Relaxed crystal structures

Fe2Ge3O8 (P43212), relaxed in r2SCAN+U:
{"group": "P4_32_12", "cell": {"a": 8.214, "c": 8.501}, "sites": [["Fe", "8b", 0.0176, 0.2433, 0.3803], ["Ge", "4a", 0.1249, 0.1249, 0], ["Ge", "8b", 0.123, 0.6232, 0.5066], ["O", "8b", 0.0954, 0.8516, 0.5172], ["O", "8b", 0.1015, 0.395, 0.5422], ["O", "8b", 0.116, 0.3646, 0.9911], ["O", "8b", 0.1366, 0.156, 0.7776]]}
